Relaxed surfaces of Ga4Al5Sb9 (I-4m2)

Miller indices refer to the conventional cell with roughly a = 13.0 Å, c = 6.1 Å. A slab's termination, or an adsorbate's site, needn't be the most stable one. Unless it was free, the lattice is the bulk crystal's, which may come from another functional.

A (100) slab (10 Al, 8 Ga and 18 Sb atoms), relaxed in r2SCAN+rVV10 with the first 12 atoms held:
36
Lattice="6.1341 0 0 0 13.0164 0 0 0 25.1388" pbc="T T F"
Ga 0.002 0 11.491
Sb 1.534 2.161 11.487
Al 0 4.337 11.477
Sb 1.541 6.508 11.469
Al 0 8.68 11.477
Sb 1.534 10.856 11.487
Sb 4.601 0 13.648
Ga 3.065 2.158 13.648
Sb 4.593 4.329 13.648
Al 3.067 6.508 13.648
Sb 4.593 8.687 13.648
Ga 3.065 10.859 13.648
Sb 1.713 2.183 6.878
Sb 1.72 6.508 6.895
Sb 1.713 10.833 6.878
Al 0.454 0 7.665
Ga 0.433 4.345 7.656
Ga 0.433 8.672 7.656
Al 3.002 2.165 9.231
Ga 3.016 6.508 9.237
Al 3.002 10.852 9.231
Sb 4.562 0 9.339
Sb 4.551 4.34 9.327
Sb 4.551 8.676 9.327
Sb 1.491 2.16 15.793
Sb 1.476 6.508 15.792
Sb 1.491 10.856 15.793
Ga 6.081 0 15.87
Al 6.064 4.327 15.901
Al 6.064 8.689 15.901
Al 3.518 2.158 17.471
Ga 3.497 6.508 17.463
Al 3.518 10.858 17.471
Sb 4.832 0 18.237
Sb 4.77 4.349 18.252
Sb 4.77 8.667 18.252

A (100) slab (10 Al, 8 Ga and 18 Sb atoms), relaxed in r2SCAN+rVV10:
36
Lattice="6.1341 0 0 0 13.0164 0 0 0 25.1459" pbc="T T F"
Sb 4.678 0 6.851
Sb 4.709 4.361 6.88
Sb 4.709 8.656 6.88
Al 3.43 2.183 7.666
Ga 3.412 6.508 7.668
Al 3.43 10.834 7.666
Al 5.99 0 9.185
Ga 5.998 4.354 9.221
Ga 5.998 8.663 9.221
Sb 1.4 2.178 9.347
Sb 1.4 10.838 9.347
Sb 1.413 6.508 9.369
Sb 4.521 0 11.434
Sb 4.507 4.347 11.438
Sb 4.507 8.67 11.438
Al 2.964 2.169 11.527
Ga 2.968 6.508 11.534
Al 2.964 10.848 11.527
Ga 6.035 0 13.612
Al 6.031 4.339 13.619
Al 6.031 8.677 13.619
Sb 1.44 2.162 13.708
Sb 1.454 6.508 13.712
Sb 1.44 10.855 13.708
Sb 4.48 0 15.777
Sb 4.467 4.33 15.799
Sb 4.467 8.686 15.799
Ga 2.931 2.155 15.925
Ga 2.931 10.862 15.925
Al 2.923 6.508 15.961
Ga 0.345 0 17.478
Al 0.363 4.326 17.48
Al 0.363 8.691 17.48
Sb 1.642 2.147 18.266
Sb 1.611 6.508 18.295
Sb 1.642 10.869 18.266

A (332) slab (25 Al, 20 Ga and 45 Sb atoms), relaxed in r2SCAN+rVV10:
90
Lattice="13.0144 0 0 0 18.408 0 0 0 22.9765" pbc="T T F"
Sb 4.324 4.669 6.872
Sb 8.691 4.705 6.901
Sb 13.011 4.687 6.912
Sb 4.338 10.811 6.869
Sb 13.009 10.85 6.89
Sb 8.681 10.859 6.892
Sb 4.327 16.947 6.882
Sb 13.007 16.938 6.885
Sb 8.698 16.953 6.881
Ga 2.163 3.4 7.664
Al 6.511 3.418 7.665
Ga 10.844 3.405 7.665
Al 2.158 9.55 7.656
Al 6.52 9.555 7.65
Al 10.843 9.551 7.651
Ga 2.161 15.675 7.664
Al 6.515 15.689 7.667
Ga 10.848 15.665 7.674
Al 4.342 5.966 9.218
Al 4.339 12.102 9.22
Al 4.344 18.24 9.231
Al 8.678 18.239 9.237
Al 13.007 18.242 9.236
Sb 2.169 1.378 9.327
Sb 6.51 1.386 9.333
Sb 10.842 1.392 9.339
Ga 8.682 5.97 9.254
Ga 13.004 5.967 9.261
Sb 2.161 7.51 9.32
Sb 6.517 7.517 9.314
Sb 10.844 7.516 9.323
Ga 8.681 12.117 9.258
Ga 13.008 12.112 9.251
Sb 2.163 13.651 9.324
Sb 6.513 13.654 9.33
Sb 10.845 13.655 9.348
Al 2.168 2.946 11.488
Ga 6.509 2.958 11.488
Ga 10.842 2.958 11.488
Sb 4.345 4.505 11.479
Sb 8.676 4.501 11.488
Sb 13.006 4.505 11.498
Al 2.168 9.076 11.488
Al 6.504 9.081 11.486
Al 10.847 9.081 11.49
Sb 0.002 10.643 11.494
Sb 4.335 10.643 11.483
Sb 8.676 10.641 11.488
Al 2.168 15.213 11.488
Ga 6.511 15.217 11.482
Ga 10.841 15.217 11.494
Sb 4.345 16.772 11.486
Sb 8.676 16.765 11.488
Sb 13.006 16.772 11.491
Sb 2.168 1.378 13.649
Sb 6.51 1.392 13.638
Sb 10.841 1.386 13.644
Sb 6.506 13.655 13.628
Sb 10.838 13.654 13.647
Ga 4.347 5.967 13.715
Ga 8.669 5.97 13.722
Sb 2.176 7.51 13.656
Sb 6.507 7.516 13.653
Sb 10.834 7.517 13.662
Ga 4.343 12.112 13.726
Ga 8.67 12.117 13.719
Sb 2.174 13.651 13.653
Al 4.345 18.242 13.74
Al 8.673 18.239 13.739
Al 13.007 18.24 13.745
Al 13.009 5.966 13.759
Al 13.013 12.102 13.757
Ga 2.174 3.4 15.313
Ga 6.508 3.405 15.311
Al 10.84 3.418 15.311
Al 2.179 9.55 15.321
Al 6.508 9.551 15.326
Al 10.832 9.555 15.326
Ga 2.176 15.675 15.312
Ga 6.503 15.665 15.303
Al 10.836 15.689 15.31
Sb 0.013 4.669 16.104
Sb 4.34 4.687 16.064
Sb 8.66 4.705 16.076
Sb -0.001 10.811 16.107
Sb 4.342 10.85 16.087
Sb 8.67 10.859 16.084
Sb 0.01 16.947 16.095
Sb 4.344 16.938 16.091
Sb 8.654 16.953 16.095

A (211) slab (15 Al, 12 Ga and 27 Sb atoms), relaxed in r2SCAN+rVV10 with the first 18 atoms held:
54
Lattice="9.7016 0 0 -2.9089 12.6852 0 0 0 25.9094" pbc="T T F"
Al 5.818 1.334 11.368
Ga 4.843 5.569 11.362
Ga 3.875 9.783 11.371
Sb 6.783 3.791 11.72
Sb 5.811 8.009 11.718
Sb 4.849 12.228 11.718
Al 1.944 2.67 12.777
Ga 0.98 6.905 12.771
Ga 0.009 11.124 12.785
Sb 3.881 0.881 13.136
Sb 2.912 5.127 13.12
Sb 1.942 9.346 13.128
Al 7.762 4.005 14.184
Al 6.793 8.235 14.182
Al 5.823 12.459 14.186
Sb 0.005 2.226 14.547
Sb -0.96 6.454 14.527
Sb -1.927 10.684 14.538
Sb 8.012 4.073 7.208
Sb 7.06 8.278 7.204
Sb 6.079 12.529 7.207
Ga 7.148 1.648 7.628
Ga 6.159 5.865 7.631
Al 5.218 10.09 7.666
Sb 4.85 1.132 8.79
Sb 3.875 5.339 8.806
Sb 2.904 9.543 8.795
Ga 2.932 2.909 8.862
Ga 1.97 7.113 8.879
Al 1.039 11.364 8.924
Al 8.628 4.209 9.837
Al 7.656 8.436 9.836
Al 6.69 12.653 9.836
Sb 0.854 2.42 10.312
Sb -0.111 6.653 10.319
Sb -1.076 10.878 10.314
Ga 4.735 1.073 15.704
Al 3.777 5.321 15.695
Ga 2.802 9.551 15.701
Sb 5.755 3.53 15.855
Sb 4.787 7.789 15.864
Sb 3.817 12 15.864
Ga 1.094 2.469 17.082
Al 0.108 6.698 17.059
Ga -0.839 10.929 17.055
Sb 2.991 0.677 17.593
Sb 2.015 4.905 17.575
Sb 1.058 9.148 17.58
Al 7.385 3.909 17.91
Al 6.412 8.163 17.921
Al 5.438 12.368 17.928
Sb 7.902 6.264 18.934
Sb 6.971 10.505 18.946
Sb 8.889 2.034 18.95

A (211) slab (15 Al, 12 Ga and 27 Sb atoms), relaxed in r2SCAN+rVV10 with the first 18 atoms held:
54
Lattice="9.7016 0 0 -2.9089 12.6852 0 0 0 25.9094" pbc="T T F"
Al 5.818 1.334 11.368
Ga 4.843 5.569 11.362
Ga 3.875 9.783 11.371
Sb 6.783 3.791 11.72
Sb 5.811 8.009 11.718
Sb 4.849 12.228 11.718
Al 1.944 2.67 12.777
Ga 0.98 6.905 12.771
Ga 0.009 11.124 12.785
Sb 3.881 0.881 13.136
Sb 2.912 5.127 13.12
Sb 1.942 9.346 13.128
Al 7.762 4.005 14.184
Al 6.793 8.235 14.182
Al 5.823 12.459 14.186
Sb 0.005 2.226 14.547
Sb -0.96 6.454 14.527
Sb -1.927 10.684 14.538
Sb 7.982 4.058 7.285
Sb 7.067 8.247 7.254
Sb 6.099 12.56 7.274
Al 5.279 10.108 7.737
Ga 7.11 1.621 7.759
Ga 6.115 5.853 7.769
Ga 2.542 2.815 8.057
Sb 2.929 9.552 8.811
Sb 4.749 1.271 8.853
Sb 3.844 5.147 8.873
Ga 2.131 7.078 9.055
Al 1.153 11.457 9.07
Al 9.647 0.043 9.888
Al 8.694 4.16 9.878
Al 7.699 8.443 9.858
Sb 0.983 2.451 10.29
Sb -0.081 6.646 10.33
Sb -1.05 10.894 10.329
Ga 4.731 1.067 15.673
Al 3.768 5.326 15.666
Ga 2.781 9.541 15.671
Sb 5.752 3.534 15.873
Sb 4.792 7.793 15.887
Sb 3.817 11.992 15.884
Ga -0.906 10.883 17.042
Ga 1.021 2.465 17.092
Al 0.025 6.699 17.055
Sb 2.958 0.662 17.542
Sb 1.986 4.914 17.546
Sb 1.057 9.145 17.585
Al 7.354 3.917 17.936
Al 5.418 12.349 17.949
Al 6.392 8.159 17.952
Sb 8.861 2.027 18.978
Sb 7.893 6.265 18.989
Sb 6.974 10.503 18.992

A (101) slab (10 Al, 8 Ga and 18 Sb atoms), relaxed in r2SCAN+rVV10 with the first 12 atoms held:
36
Lattice="9.7016 0 0 0.9696 9.653 0 0 0 23.995" pbc="T T F"
Sb 5.82 2.351 10.847
Sb 2.921 5.556 10.847
Sb 9.692 8.767 10.846
Al 3.883 0.584 11.306
Al 0.97 3.805 11.306
Ga 7.752 7.012 11.302
Sb 1.944 1.759 12.703
Sb 8.72 4.974 12.689
Sb 5.82 8.179 12.689
Al 0 0 13.155
Ga 6.784 3.227 13.153
Ga 3.889 6.427 13.153
Sb 6.316 1.041 6.98
Sb 3.969 3.59 7.019
Sb 1.667 6.18 6.98
Ga 9.242 5.277 8.062
Ga 6.174 8.669 8.062
Al 2.251 2.036 8.188
Sb 6.859 6.204 8.911
Sb 9.589 2.839 9.028
Sb 3.784 9.257 9.028
Al 7.587 1.066 9.335
Al 1.819 7.443 9.335
Ga 4.828 4.367 9.404
Sb 7.682 1.149 14.525
Sb 4.733 4.281 14.475
Sb 1.911 7.529 14.525
Al 9.644 5.761 15.081
Al 6.697 9.02 15.081
Ga 2.787 2.521 15.207
Ga 6.235 5.64 16.019
Al 9.682 1.737 16.138
Al 2.696 9.46 16.138
Sb 4.087 0.699 16.714
Sb 1.104 3.997 16.714
Sb 8.008 7.244 16.713
